Relaxed structures: R-3m Pt2Te3(0001) on Fm-3m MgO(100)

3 cells of Pt2Te3(0001) on 5 of MgO(100), with [1-210] along [001]; the film is strained by +4.3% and +0.3% in the plane and −2.7% along its normal. The learned potential PET-MAD placed the film on the substrate, for up to three pairs of terminations. DFT then relaxed up to 6 Å on each side of the interface, with the rest of the substrate held and the rest of the film rigid, and the same atoms of each slab alone.

The strained slab of R-3m Pt2Te3(0001) alone (12 Pt and 18 Te atoms), relaxed in r2SCAN+rVV10:
30
Lattice="2.9591 2.9591 0 -8.8772 5.9181 0 0 0 28" pbc="T T F"
Te -0.221 3.097 6.833
Te -4.166 4.084 6.833
Te -5.153 8.029 6.833
Pt -0.895 0.812 8.166
Pt -1.882 4.757 8.166
Pt -5.827 5.744 8.166
Te 1.39 1.485 9.494
Te -2.555 2.472 9.494
Te -3.541 6.417 9.494
Te -0.26 3.158 12.135
Te -4.206 4.144 12.135
Te -5.192 8.089 12.135
Pt -0.942 0.881 13.284
Pt -1.928 4.827 13.284
Pt -5.873 5.813 13.284
Pt 1.346 1.553 14.72
Pt -2.599 2.54 14.72
Pt -3.586 6.485 14.72
Te -0.322 3.22 15.87
Te -4.267 4.207 15.87
Te -5.254 8.152 15.87
Te -1.014 0.943 18.524
Te -2 4.889 18.524
Te -5.945 5.875 18.524
Pt 1.271 1.616 19.854
Pt -2.674 2.602 19.854
Pt -3.661 6.548 19.854
Te -0.392 3.28 21.198
Te -4.338 4.266 21.198
Te -5.324 8.212 21.198
